Relaxed structures from a DFT study of Ru(cyclo[C(CHCH3)CHCHCHCH]) adsorbed on Al-terminated RuAl(100) precovered with 7.4 Al per nm²

They can include metastable forms and reference structures, such as a clean host or a free molecule. Learned potentials proposed many of the starting structures, and made any amorphous part.

A slab (Al56C7H8Ru37), relaxed in rev-vdW-DF2 with the first 48 atoms held:
108
Lattice="10.7907 0 0 -4.1503 9.9606 0 0 0 27.5" pbc="T T F"
Al 0 0 6
Al 4.15 0.83 6
Al 8.3 1.66 6
Al 1.66 2.49 6
Al 5.81 3.32 6
Al -0.83 4.15 6
Al 3.32 4.98 6
Al 7.471 5.81 6
Al 0.83 6.64 6
Al 4.98 7.471 6
Al -1.66 8.3 6
Al 2.49 9.131 6
Ru 2.075 0.415 7.496
Ru 6.225 1.245 7.496
Ru -0.415 2.075 7.496
Ru 3.735 2.905 7.496
Ru 7.886 3.735 7.496
Ru 1.245 4.565 7.496
Ru 5.395 5.395 7.496
Ru -1.245 6.225 7.496
Ru 2.905 7.056 7.496
Ru 7.055 7.886 7.496
Ru 0.415 8.716 7.496
Ru 4.565 9.546 7.496
Al 0 0 8.993
Al 4.15 0.83 8.993
Al 8.3 1.66 8.993
Al 1.66 2.49 8.993
Al 5.81 3.32 8.993
Al -0.83 4.15 8.993
Al 3.32 4.98 8.993
Al 7.471 5.81 8.993
Al 0.83 6.64 8.993
Al 4.98 7.471 8.993
Al -1.66 8.3 8.993
Al 2.49 9.131 8.993
Ru 2.075 0.415 10.489
Ru 6.225 1.245 10.489
Ru -0.415 2.075 10.489
Ru 3.735 2.905 10.489
Ru 7.886 3.735 10.489
Ru 1.245 4.565 10.489
Ru 5.395 5.395 10.489
Ru -1.245 6.225 10.489
Ru 2.905 7.056 10.489
Ru 7.055 7.886 10.489
Ru 0.415 8.716 10.489
Ru 4.565 9.546 10.489
Al -0.837 4.167 11.931
Al 4.141 0.829 11.956
Al 8.304 1.647 11.953
Al 1.678 2.482 11.965
Al 5.795 3.351 11.978
Al 3.343 4.991 12.002
Al 7.435 5.835 11.994
Al 0.856 6.637 11.962
Al 4.991 7.452 12.025
Al -1.689 8.3 11.977
Al 2.505 9.108 11.963
Al 6.641 9.946 11.98
Ru -0.427 2.117 13.443
Ru 2.074 0.4 13.53
Ru 6.246 1.255 13.451
Ru 3.733 2.903 13.528
Ru 7.896 3.732 13.48
Ru 1.228 4.566 13.481
Ru -1.232 6.219 13.478
Ru 0.408 8.671 13.479
Ru 4.572 9.547 13.526
Ru 2.918 7.035 13.577
Ru 7.04 7.924 13.63
Ru 5.389 5.386 13.681
Al 4.178 0.802 14.715
Al 2.475 9.159 14.727
Al -0.042 0.171 14.836
Al 8.323 1.693 14.84
Al 1.613 2.511 14.808
Al 5.863 3.269 14.835
Al -0.836 4.155 14.769
Al 7.534 5.803 14.797
Al 3.211 4.939 14.915
Al 0.812 6.595 14.87
Al -1.627 8.239 14.858
Al 4.966 7.483 15.021
Al 2.13 0.408 16.558
Al 6.165 1.188 16.591
Al 3.731 2.814 16.571
Al 6.99 8.333 16.643
Al 0.478 8.791 16.575
Al 5.16 5.26 16.747
Al 2.774 7.237 16.69
Al 4.361 9.687 16.714
H 7.981 3.621 17.784
H 8.197 5.384 17.77
Ru 4.96 7.56 17.812
C 7.734 4.547 18.327
C 6.228 4.71 18.454
H 5.761 3.809 18.884
C 5.787 5.944 19.159
H 8.234 4.503 19.313
H 7.631 7.232 19.276
C 6.551 7.149 19.37
C 4.425 6.248 19.546
H 3.605 5.533 19.552
C 5.669 8.174 19.861
C 4.36 7.614 19.978
H 5.964 9.181 20.145
H 3.48 8.121 20.365

A slab (Al56C7H8Ru37), relaxed in rev-vdW-DF2 with the first 48 atoms held:
108
Lattice="10.7907 0 0 -4.1503 9.9606 0 0 0 27.5" pbc="T T F"
Al 0 0 6
Al 4.15 0.83 6
Al 8.3 1.66 6
Al 1.66 2.49 6
Al 5.81 3.32 6
Al -0.83 4.15 6
Al 3.32 4.98 6
Al 7.471 5.81 6
Al 0.83 6.64 6
Al 4.98 7.471 6
Al -1.66 8.3 6
Al 2.49 9.131 6
Ru 2.075 0.415 7.496
Ru 6.225 1.245 7.496
Ru -0.415 2.075 7.496
Ru 3.735 2.905 7.496
Ru 7.886 3.735 7.496
Ru 1.245 4.565 7.496
Ru 5.395 5.395 7.496
Ru -1.245 6.225 7.496
Ru 2.905 7.056 7.496
Ru 7.055 7.886 7.496
Ru 0.415 8.716 7.496
Ru 4.565 9.546 7.496
Al 0 0 8.993
Al 4.15 0.83 8.993
Al 8.3 1.66 8.993
Al 1.66 2.49 8.993
Al 5.81 3.32 8.993
Al -0.83 4.15 8.993
Al 3.32 4.98 8.993
Al 7.471 5.81 8.993
Al 0.83 6.64 8.993
Al 4.98 7.471 8.993
Al -1.66 8.3 8.993
Al 2.49 9.131 8.993
Ru 2.075 0.415 10.489
Ru 6.225 1.245 10.489
Ru -0.415 2.075 10.489
Ru 3.735 2.905 10.489
Ru 7.886 3.735 10.489
Ru 1.245 4.565 10.489
Ru 5.395 5.395 10.489
Ru -1.245 6.225 10.489
Ru 2.905 7.056 10.489
Ru 7.055 7.886 10.489
Ru 0.415 8.716 10.489
Ru 4.565 9.546 10.489
Al -0.849 4.147 11.933
Al 4.147 0.834 11.957
Al 8.316 1.641 11.964
Al 1.674 2.474 11.966
Al 5.802 3.35 11.979
Al 3.338 4.989 11.984
Al 7.434 5.825 11.99
Al 0.846 6.646 11.955
Al 4.99 7.463 12.02
Al -1.684 8.306 11.973
Al 2.512 9.12 11.966
Al 6.638 9.948 11.994
Ru 1.201 4.56 13.439
Ru 2.075 0.417 13.54
Ru 6.267 1.266 13.474
Ru -0.423 2.089 13.488
Ru 3.75 2.912 13.526
Ru 7.896 3.732 13.485
Ru -1.24 6.215 13.479
Ru 2.91 7.048 13.539
Ru 0.401 8.686 13.471
Ru 7.06 7.898 13.584
Ru 4.593 9.54 13.585
Ru 5.362 5.399 13.659
Al 4.194 0.82 14.712
Al 2.46 9.137 14.723
Al 1.621 2.533 14.807
Al -0.838 4.153 14.776
Al 3.144 4.949 14.838
Al 7.509 5.796 14.808
Al 0.803 6.598 14.839
Al -1.644 8.257 14.85
Al 0.004 0.083 14.909
Al 8.337 1.696 14.871
Al 5.884 3.301 14.858
Al 5.016 7.494 15.027
Al 2.179 0.473 16.539
Al 6.186 1.144 16.584
Al 3.767 2.869 16.557
Al 5 5.292 16.604
Al 0.443 8.773 16.551
Al 2.711 7.186 16.668
Al 4.362 9.59 16.685
Al 7.118 8.283 16.956
Ru 4.878 7.437 17.816
H -2.337 6.762 18.654
C -2.877 7.714 18.795
H -1.072 8.879 19.112
H 6.364 5.211 19.28
C 6.553 7.449 19.336
C 5.879 6.178 19.402
C -2.047 8.705 19.596
C 5.574 8.453 19.695
H -2.54 9.687 19.685
C 4.507 6.4 19.771
H 5.77 9.519 19.792
H 3.759 5.628 19.935
C 4.322 7.807 19.959
H 3.407 8.293 20.285
H -1.847 8.341 20.621

A slab (Al56C7H8Ru37), relaxed in rev-vdW-DF2 with the first 48 atoms held:
108
Lattice="10.7907 0 0 -4.1503 9.9606 0 0 0 27.5" pbc="T T F"
Al 0 0 6
Al 4.15 0.83 6
Al 8.3 1.66 6
Al 1.66 2.49 6
Al 5.81 3.32 6
Al -0.83 4.15 6
Al 3.32 4.98 6
Al 7.471 5.81 6
Al 0.83 6.64 6
Al 4.98 7.471 6
Al -1.66 8.3 6
Al 2.49 9.131 6
Ru 2.075 0.415 7.496
Ru 6.225 1.245 7.496
Ru -0.415 2.075 7.496
Ru 3.735 2.905 7.496
Ru 7.886 3.735 7.496
Ru 1.245 4.565 7.496
Ru 5.395 5.395 7.496
Ru -1.245 6.225 7.496
Ru 2.905 7.056 7.496
Ru 7.055 7.886 7.496
Ru 0.415 8.716 7.496
Ru 4.565 9.546 7.496
Al 0 0 8.993
Al 4.15 0.83 8.993
Al 8.3 1.66 8.993
Al 1.66 2.49 8.993
Al 5.81 3.32 8.993
Al -0.83 4.15 8.993
Al 3.32 4.98 8.993
Al 7.471 5.81 8.993
Al 0.83 6.64 8.993
Al 4.98 7.471 8.993
Al -1.66 8.3 8.993
Al 2.49 9.131 8.993
Ru 2.075 0.415 10.489
Ru 6.225 1.245 10.489
Ru -0.415 2.075 10.489
Ru 3.735 2.905 10.489
Ru 7.886 3.735 10.489
Ru 1.245 4.565 10.489
Ru 5.395 5.395 10.489
Ru -1.245 6.225 10.489
Ru 2.905 7.056 10.489
Ru 7.055 7.886 10.489
Ru 0.415 8.716 10.489
Ru 4.565 9.546 10.489
Al -0.003 0.033 11.994
Al 4.141 0.835 11.977
Al 8.319 1.658 11.979
Al 1.677 2.465 11.988
Al 5.805 3.334 11.986
Al -0.838 4.133 11.956
Al 3.334 4.98 11.993
Al 7.44 5.801 11.979
Al 0.85 6.635 11.963
Al 4.959 7.463 11.99
Al -1.661 8.32 11.957
Al 2.505 9.124 11.969
Ru -1.259 6.218 13.419
Ru 6.245 1.251 13.491
Ru 7.905 3.74 13.496
Ru 1.221 4.538 13.456
Ru 7.046 7.899 13.452
Ru 0.418 8.679 13.466
Ru 4.58 9.569 13.546
Ru 2.065 0.41 13.591
Ru -0.411 2.108 13.565
Ru 3.761 2.901 13.562
Ru 5.388 5.396 13.606
Ru 2.903 7.054 13.567
Al 4.195 0.767 14.773
Al 3.183 4.959 14.85
Al 0.772 6.543 14.848
Al -1.673 8.226 14.792
Al 2.462 9.142 14.783
Al 10.783 0.006 14.926
Al 8.323 1.717 14.882
Al 1.635 2.542 14.889
Al 5.907 3.312 14.862
Al -0.847 4.252 14.883
Al 7.53 5.826 14.903
Al 5.049 7.518 14.857
Ru -1.246 6.357 16.507
Al 2.238 0.48 16.645
Al 3.856 2.854 16.609
Al 5.103 5.38 16.579
Al 0.346 8.556 16.567
Al 6.182 1.127 16.692
Al 2.959 7.224 16.673
Al 4.463 9.587 16.687
Al 7.285 8.029 16.915
H -0.871 3.448 17.532
C -1.062 4.49 17.794
H 7.486 4.564 17.859
C 8.435 5.078 18.01
H 1.001 5.303 18.181
C -0.078 5.452 18.19
C -2.189 6.404 18.564
C -0.767 6.616 18.674
C 7.524 7.399 18.85
H -0.302 7.486 19.137
H 5.839 6.035 19.155
H -2.816 8.271 19.356
C 6.35 6.87 19.665
H 5.596 7.657 19.822
H 6.67 6.5 20.655

A slab (Al56C7H8Ru37), relaxed in rev-vdW-DF2 with the first 48 atoms held:
108
Lattice="10.7907 0 0 -4.1503 9.9606 0 0 0 27.5" pbc="T T F"
Al 0 0 6
Al 4.15 0.83 6
Al 8.3 1.66 6
Al 1.66 2.49 6
Al 5.81 3.32 6
Al -0.83 4.15 6
Al 3.32 4.98 6
Al 7.471 5.81 6
Al 0.83 6.64 6
Al 4.98 7.471 6
Al -1.66 8.3 6
Al 2.49 9.131 6
Ru 2.075 0.415 7.496
Ru 6.225 1.245 7.496
Ru -0.415 2.075 7.496
Ru 3.735 2.905 7.496
Ru 7.886 3.735 7.496
Ru 1.245 4.565 7.496
Ru 5.395 5.395 7.496
Ru -1.245 6.225 7.496
Ru 2.905 7.056 7.496
Ru 7.055 7.886 7.496
Ru 0.415 8.716 7.496
Ru 4.565 9.546 7.496
Al 0 0 8.993
Al 4.15 0.83 8.993
Al 8.3 1.66 8.993
Al 1.66 2.49 8.993
Al 5.81 3.32 8.993
Al -0.83 4.15 8.993
Al 3.32 4.98 8.993
Al 7.471 5.81 8.993
Al 0.83 6.64 8.993
Al 4.98 7.471 8.993
Al -1.66 8.3 8.993
Al 2.49 9.131 8.993
Ru 2.075 0.415 10.489
Ru 6.225 1.245 10.489
Ru -0.415 2.075 10.489
Ru 3.735 2.905 10.489
Ru 7.886 3.735 10.489
Ru 1.245 4.565 10.489
Ru 5.395 5.395 10.489
Ru -1.245 6.225 10.489
Ru 2.905 7.056 10.489
Ru 7.055 7.886 10.489
Ru 0.415 8.716 10.489
Ru 4.565 9.546 10.489
Al -0.852 4.169 11.93
Al 0.824 6.641 11.949
Al 4.15 0.842 11.971
Al 8.296 1.647 11.963
Al 1.689 2.476 11.967
Al 5.797 3.338 11.995
Al 3.347 4.953 11.983
Al 7.437 5.84 12.005
Al 5.026 7.461 12.013
Al -1.691 8.299 11.987
Al 2.503 9.141 11.956
Al 6.642 9.941 11.99
Ru -0.427 2.115 13.442
Ru 1.208 4.563 13.445
Ru 2.916 7.033 13.424
Ru 2.078 0.414 13.53
Ru 6.259 1.249 13.509
Ru 7.894 3.741 13.489
Ru -1.233 6.225 13.508
Ru 0.42 8.686 13.47
Ru 4.571 9.537 13.538
Ru 3.745 2.905 13.579
Ru 5.357 5.397 13.68
Ru 7.043 7.923 13.664
Al 2.488 9.06 14.744
Al 4.178 0.783 14.755
Al 1.605 2.521 14.817
Al -0.831 4.158 14.777
Al 7.514 5.799 14.822
Al -0.032 0.164 14.864
Al 8.352 1.695 14.857
Al 5.893 3.284 14.875
Al 3.144 4.988 14.871
Al 0.866 6.619 14.852
Al -1.604 8.264 14.866
Al 4.899 7.477 15.011
Al 2.123 0.413 16.583
Al 6.243 1.088 16.562
Al 3.778 2.857 16.554
Al 5.111 5.294 16.577
Al 0.529 8.741 16.603
Al 7.033 8.242 16.653
Al 4.407 9.577 16.674
Al 2.649 6.717 17.032
Ru 5.018 7.437 17.81
C 2.234 6.203 18.989
H 2.247 5.105 19.073
H 0.083 6.337 19.222
C 3.533 6.772 19.43
H 0.905 7.885 19.443
H 4.882 4.979 19.591
C 4.782 6.063 19.584
C 0.993 6.8 19.634
C 3.847 8.176 19.58
H 3.12 8.986 19.571
C 5.829 7.008 19.85
C 5.25 8.316 19.859
H 6.867 6.766 20.062
H 5.769 9.245 20.082
H 0.982 6.662 20.731
